Relaxed structures from a DFT study of NH3 adsorbed on bare θ-TaN(0001), ending in Ta

They can include metastable forms and reference structures, such as a clean host or a free molecule. Learned potentials proposed many of the starting structures, and made any amorphous part.

A slab (H3N37Ta48), relaxed in r2SCAN+rVV10 with the first 36 atoms held:
88
Lattice="10.1499 0 0 -5.0749 8.79 0 0 0 26" pbc="T T F"
Ta 0 0 5
Ta 5.075 0 5
Ta 2.537 1.465 5
Ta 7.612 1.465 5
Ta 0 2.93 5
Ta 5.075 2.93 5
Ta -2.537 4.395 5
Ta 2.537 4.395 5
Ta 0 5.86 5
Ta 5.075 5.86 5
Ta -2.537 7.325 5
Ta 2.537 7.325 5
N 3.383 0 6.44
N 8.458 0 6.44
N 0.846 1.465 6.44
N 5.921 1.465 6.44
N -1.692 2.93 6.44
N 3.383 2.93 6.44
N 0.846 4.395 6.44
N 5.921 4.395 6.44
N -1.692 5.86 6.44
N 3.383 5.86 6.44
N -4.229 7.325 6.44
N 0.846 7.325 6.44
Ta 0 0 7.88
Ta 5.075 0 7.88
Ta 2.537 1.465 7.88
Ta 7.612 1.465 7.88
Ta 0 2.93 7.88
Ta 5.075 2.93 7.88
Ta -2.537 4.395 7.88
Ta 2.537 4.395 7.88
Ta 0 5.86 7.88
Ta 5.075 5.86 7.88
Ta -2.537 7.325 7.88
Ta 2.537 7.325 7.88
N 0.845 1.464 9.322
N 5.92 1.464 9.322
N -1.692 2.929 9.322
N 3.383 2.929 9.322
N 0.845 4.395 9.322
N 5.92 4.394 9.322
N -1.692 5.86 9.322
N 3.381 5.862 9.325
N 0.848 7.324 9.325
N 5.92 7.324 9.322
N -1.692 8.789 9.322
N 3.381 8.787 9.325
Ta 5.077 0 10.77
Ta 2.537 1.465 10.765
Ta 7.612 1.463 10.769
Ta 0 2.93 10.767
Ta 5.075 2.93 10.767
Ta -2.538 4.395 10.765
Ta 2.537 4.397 10.769
Ta 0.002 5.861 10.769
Ta 5.073 5.862 10.77
Ta -2.538 7.325 10.767
Ta 2.537 7.324 10.783
Ta 5.073 8.788 10.769
N 0.845 1.463 12.173
N 5.919 1.465 12.176
N 3.381 2.929 12.173
N 8.457 2.928 12.173
N 0.844 4.393 12.176
N 5.92 4.394 12.173
N -1.692 5.858 12.173
N 3.379 5.864 12.193
N -4.228 7.324 12.176
N 0.851 7.324 12.193
N -1.692 8.789 12.173
N 3.379 8.783 12.192
Ta 0.012 0.016 13.635
Ta 5.049 0 13.637
Ta 2.534 1.462 13.64
Ta 7.62 1.483 13.635
Ta -0.001 2.928 13.644
Ta 5.072 2.929 13.646
Ta 2.548 4.371 13.635
Ta 7.611 4.391 13.64
Ta 5.088 5.837 13.636
Ta -0.026 5.857 13.635
Ta -2.537 7.322 13.646
Ta 2.536 7.323 13.756
N 2.526 7.307 16.038
H 2.047 6.488 16.404
H 3.477 7.304 16.399
H 2.056 8.135 16.398

A slab (H3N37Ta48), relaxed in r2SCAN+rVV10 with the first 36 atoms held:
88
Lattice="10.1499 0 0 -5.0749 8.79 0 0 0 26" pbc="T T F"
Ta 0 0 5
Ta 5.075 0 5
Ta 2.537 1.465 5
Ta 7.612 1.465 5
Ta 0 2.93 5
Ta 5.075 2.93 5
Ta -2.537 4.395 5
Ta 2.537 4.395 5
Ta 0 5.86 5
Ta 5.075 5.86 5
Ta -2.537 7.325 5
Ta 2.537 7.325 5
N 3.383 0 6.44
N 8.458 0 6.44
N 0.846 1.465 6.44
N 5.921 1.465 6.44
N -1.692 2.93 6.44
N 3.383 2.93 6.44
N 0.846 4.395 6.44
N 5.921 4.395 6.44
N -1.692 5.86 6.44
N 3.383 5.86 6.44
N -4.229 7.325 6.44
N 0.846 7.325 6.44
Ta 0 0 7.88
Ta 5.075 0 7.88
Ta 2.537 1.465 7.88
Ta 7.612 1.465 7.88
Ta 0 2.93 7.88
Ta 5.075 2.93 7.88
Ta -2.537 4.395 7.88
Ta 2.537 4.395 7.88
Ta 0 5.86 7.88
Ta 5.075 5.86 7.88
Ta -2.537 7.325 7.88
Ta 2.537 7.325 7.88
N 8.458 -0.001 9.321
N 0.844 1.467 9.325
N 5.92 1.465 9.321
N -1.689 2.929 9.325
N 3.382 2.929 9.322
N 0.844 4.391 9.325
N 5.92 4.394 9.322
N -1.692 5.859 9.322
N 3.382 5.859 9.321
N -4.229 7.324 9.321
N 0.846 7.324 9.322
N -1.693 8.789 9.322
Ta -0.001 0.002 10.769
Ta 5.075 0 10.765
Ta 2.536 1.467 10.77
Ta 7.615 1.466 10.769
Ta 0 2.929 10.783
Ta 5.075 2.93 10.767
Ta -2.535 4.395 10.77
Ta 2.536 4.393 10.769
Ta -0.001 5.857 10.769
Ta 5.075 5.86 10.765
Ta -2.537 7.325 10.767
Ta 2.537 7.325 10.767
N 3.382 -0.001 12.173
N 0.842 1.468 12.192
N 5.921 1.462 12.172
N -1.687 2.929 12.192
N 3.384 2.929 12.176
N 0.842 4.388 12.191
N 5.921 4.394 12.173
N -1.693 5.86 12.176
N 3.382 5.858 12.173
N 0.844 7.323 12.173
N 5.918 7.324 12.172
N 3.382 8.788 12.176
Ta 2.55 1.443 13.637
Ta 7.588 1.461 13.635
Ta 5.079 2.927 13.646
Ta 2.548 4.408 13.635
Ta 7.588 4.396 13.638
Ta 0.006 5.877 13.635
Ta 5.072 5.857 13.64
Ta -2.542 7.327 13.646
Ta 2.535 7.32 13.644
Ta -0.001 8.786 13.64
Ta 5.083 8.767 13.636
Ta -0.001 2.928 13.756
N -0.014 2.905 16.051
H 0.581 2.16 16.403
H -0.955 2.753 16.402
H 0.327 3.788 16.422

A slab (H3N37Ta48), relaxed in rev-vdW-DF2 with the first 36 atoms held:
88
Lattice="10.1844 0 0 -5.0922 8.8199 0 0 0 26.0884" pbc="T T F"
Ta 0 0 5.017
Ta 5.092 0 5.017
Ta 2.546 1.47 5.017
Ta 7.638 1.47 5.017
Ta 0 2.94 5.017
Ta 5.092 2.94 5.017
Ta -2.546 4.41 5.017
Ta 2.546 4.41 5.017
Ta 0 5.88 5.017
Ta 5.092 5.88 5.017
Ta -2.546 7.35 5.017
Ta 2.546 7.35 5.017
N 3.394 0 6.462
N 8.487 0 6.462
N 0.849 1.47 6.462
N 5.941 1.47 6.462
N -1.698 2.94 6.462
N 3.395 2.94 6.462
N 0.849 4.41 6.462
N 5.941 4.41 6.462
N -1.698 5.88 6.462
N 3.394 5.88 6.462
N -4.243 7.35 6.462
N 0.849 7.35 6.462
Ta 0 0 7.907
Ta 5.092 0 7.907
Ta 2.546 1.47 7.907
Ta 7.638 1.47 7.907
Ta 0 2.94 7.907
Ta 5.092 2.94 7.907
Ta -2.546 4.41 7.907
Ta 2.546 4.41 7.907
Ta 0 5.88 7.907
Ta 5.092 5.88 7.907
Ta -2.546 7.35 7.907
Ta 2.546 7.35 7.907
N 3.394 -0.001 9.354
N 8.487 0 9.354
N 0.847 1.472 9.356
N 5.941 1.47 9.353
N -1.695 2.939 9.356
N 3.394 2.939 9.354
N 0.847 4.407 9.356
N 5.941 4.409 9.354
N -1.697 5.879 9.354
N 3.394 5.879 9.353
N -4.243 7.35 9.353
N 0.848 7.349 9.354
Ta 0 0.002 10.806
Ta 5.092 0 10.802
Ta 2.544 1.471 10.806
Ta 7.64 1.471 10.806
Ta 0 2.94 10.816
Ta 5.092 2.94 10.803
Ta -2.544 4.409 10.806
Ta 2.544 4.409 10.806
Ta 0 5.878 10.806
Ta 5.092 5.88 10.802
Ta -2.546 7.35 10.803
Ta 2.546 7.35 10.803
N 0.844 1.476 12.234
N 5.94 1.468 12.216
N -1.69 2.939 12.234
N 3.394 2.939 12.219
N 0.843 4.401 12.233
N 5.94 4.408 12.216
N -1.698 5.879 12.219
N 3.394 5.879 12.216
N 0.849 7.349 12.216
N 5.94 7.348 12.216
N -1.698 8.818 12.216
N 3.394 8.819 12.218
Ta 2.557 1.451 13.68
Ta 7.617 1.467 13.678
Ta 5.092 2.937 13.688
Ta 2.557 4.423 13.678
Ta 7.616 4.41 13.68
Ta 0.006 5.896 13.678
Ta 5.09 5.878 13.684
Ta -2.549 7.348 13.688
Ta 2.546 7.35 13.687
Ta -0.001 8.817 13.684
Ta 5.101 8.8 13.678
Ta -0.001 2.939 13.786
N -0.008 2.926 16.078
H -0.499 2.103 16.444
H 0.955 2.915 16.436
H -0.473 3.769 16.436

A slab (H3N37Ta48), relaxed in vdW-DF2 with the first 36 atoms held:
88
Lattice="10.427 0 0 -5.2135 9.03 0 0 0 26.7098" pbc="T T F"
Ta 0 0 5.136
Ta 5.214 0 5.136
Ta 2.606 1.505 5.136
Ta 7.82 1.505 5.136
Ta 0 3.01 5.136
Ta 5.214 3.01 5.136
Ta -2.606 4.515 5.136
Ta 2.606 4.515 5.136
Ta 0 6.02 5.136
Ta 5.213 6.02 5.136
Ta -2.606 7.525 5.136
Ta 2.606 7.525 5.136
N 3.475 0 6.616
N 8.689 0 6.616
N 0.869 1.505 6.616
N 6.083 1.505 6.616
N -1.738 3.01 6.616
N 3.475 3.01 6.616
N 0.869 4.515 6.616
N 6.083 4.515 6.616
N -1.738 6.02 6.616
N 3.475 6.02 6.616
N -4.345 7.525 6.616
N 0.869 7.525 6.616
Ta 0 0 8.095
Ta 5.214 0 8.095
Ta 2.606 1.505 8.095
Ta 7.82 1.505 8.095
Ta 0 3.01 8.095
Ta 5.214 3.01 8.095
Ta -2.606 4.515 8.095
Ta 2.606 4.515 8.095
Ta 0 6.02 8.095
Ta 5.213 6.02 8.095
Ta -2.606 7.525 8.095
Ta 2.606 7.525 8.095
N 8.689 0 9.575
N 0.867 1.507 9.579
N 6.082 1.505 9.575
N -1.736 3.009 9.579
N 3.474 3.009 9.576
N 0.867 4.512 9.579
N 6.082 4.514 9.576
N -1.738 6.019 9.576
N 3.475 6.019 9.575
N -4.344 7.525 9.575
N 0.869 7.524 9.576
N -1.739 9.029 9.576
Ta -0.001 0.003 11.064
Ta 5.213 0 11.06
Ta 2.605 1.507 11.065
Ta 7.823 1.506 11.064
Ta 0 3.009 11.078
Ta 5.213 3.01 11.061
Ta -2.604 4.514 11.065
Ta 2.605 4.513 11.064
Ta -0.001 6.017 11.064
Ta 5.213 6.02 11.06
Ta -2.607 7.525 11.061
Ta 2.607 7.525 11.061
N 0.863 1.51 12.519
N 6.082 1.503 12.497
N -1.73 3.008 12.519
N 3.476 3.009 12.5
N 0.863 4.505 12.518
N 6.082 4.513 12.498
N -1.74 6.02 12.5
N 3.474 6.018 12.498
N 0.867 7.523 12.498
N 6.08 7.524 12.497
N -1.739 9.029 12.497
N 3.474 9.027 12.5
Ta 2.62 1.481 14.012
Ta 7.793 1.501 14.01
Ta 5.212 3.006 14.022
Ta 2.619 4.531 14.011
Ta 7.793 4.514 14.012
Ta 0.007 6.039 14.011
Ta 5.21 6.017 14.017
Ta -2.61 7.522 14.022
Ta 2.606 7.523 14.021
Ta -0.001 9.026 14.016
Ta 5.223 9.005 14.011
Ta -0.001 3.008 14.133
N -0.011 2.992 16.495
H -0.515 2.184 16.861
H 0.941 2.959 16.863
H -0.458 3.833 16.863

A slab (H3N37Ta48), relaxed in RPBE with the first 36 atoms held:
88
Lattice="10.2676 0 0 -5.1338 8.892 0 0 0 26.3016" pbc="T T F"
Ta 0 0 5.058
Ta 5.134 0 5.058
Ta 2.566 1.482 5.058
Ta 7.7 1.482 5.058
Ta 0 2.964 5.058
Ta 5.134 2.964 5.058
Ta -2.566 4.446 5.058
Ta 2.566 4.446 5.058
Ta 0 5.928 5.058
Ta 5.134 5.928 5.058
Ta -2.566 7.41 5.058
Ta 2.566 7.41 5.058
N 3.422 0 6.515
N 8.556 0 6.515
N 0.856 1.482 6.515
N 5.99 1.482 6.515
N -1.712 2.964 6.515
N 3.422 2.964 6.515
N 0.856 4.446 6.515
N 5.99 4.446 6.515
N -1.712 5.928 6.515
N 3.422 5.928 6.515
N -4.278 7.41 6.515
N 0.856 7.41 6.515
Ta 0 0 7.971
Ta 5.134 0 7.971
Ta 2.566 1.482 7.971
Ta 7.7 1.482 7.971
Ta 0 2.964 7.971
Ta 5.134 2.964 7.971
Ta -2.566 4.446 7.971
Ta 2.566 4.446 7.971
Ta 0 5.928 7.971
Ta 5.134 5.928 7.971
Ta -2.566 7.41 7.971
Ta 2.566 7.41 7.971
N 8.556 0 9.43
N 0.854 1.484 9.433
N 5.989 1.482 9.429
N -1.709 2.963 9.433
N 3.421 2.963 9.43
N 0.854 4.442 9.433
N 5.989 4.445 9.43
N -1.711 5.926 9.43
N 3.422 5.927 9.429
N -4.278 7.409 9.429
N 0.855 7.409 9.43
N -1.712 8.891 9.43
Ta -0.001 0.002 10.894
Ta 5.134 0 10.889
Ta 2.565 1.484 10.894
Ta 7.703 1.483 10.894
Ta 0 2.963 10.907
Ta 5.133 2.964 10.891
Ta -2.565 4.446 10.895
Ta 2.565 4.444 10.894
Ta 0 5.926 10.894
Ta 5.134 5.928 10.889
Ta -2.567 7.41 10.891
Ta 2.567 7.41 10.891
N 0.851 1.487 12.333
N 5.989 1.48 12.312
N -1.705 2.963 12.333
N 3.423 2.963 12.315
N 0.851 4.438 12.332
N 5.989 4.444 12.312
N -1.713 5.928 12.315
N 3.421 5.927 12.312
N 0.855 7.409 12.312
N 5.988 7.409 12.312
N -1.713 8.891 12.312
N 3.421 8.889 12.315
Ta 2.58 1.461 13.789
Ta 7.676 1.479 13.788
Ta 5.134 2.961 13.798
Ta 7.676 4.447 13.789
Ta 2.579 4.461 13.787
Ta 0.007 5.946 13.787
Ta 5.131 5.926 13.793
Ta -2.57 7.409 13.798
Ta 2.566 7.409 13.797
Ta -0.001 8.888 13.793
Ta 5.143 8.87 13.788
Ta -0.001 2.963 13.909
N -0.007 2.953 16.247
H -0.484 2.127 16.618
H 0.95 2.954 16.611
H -0.482 3.783 16.611
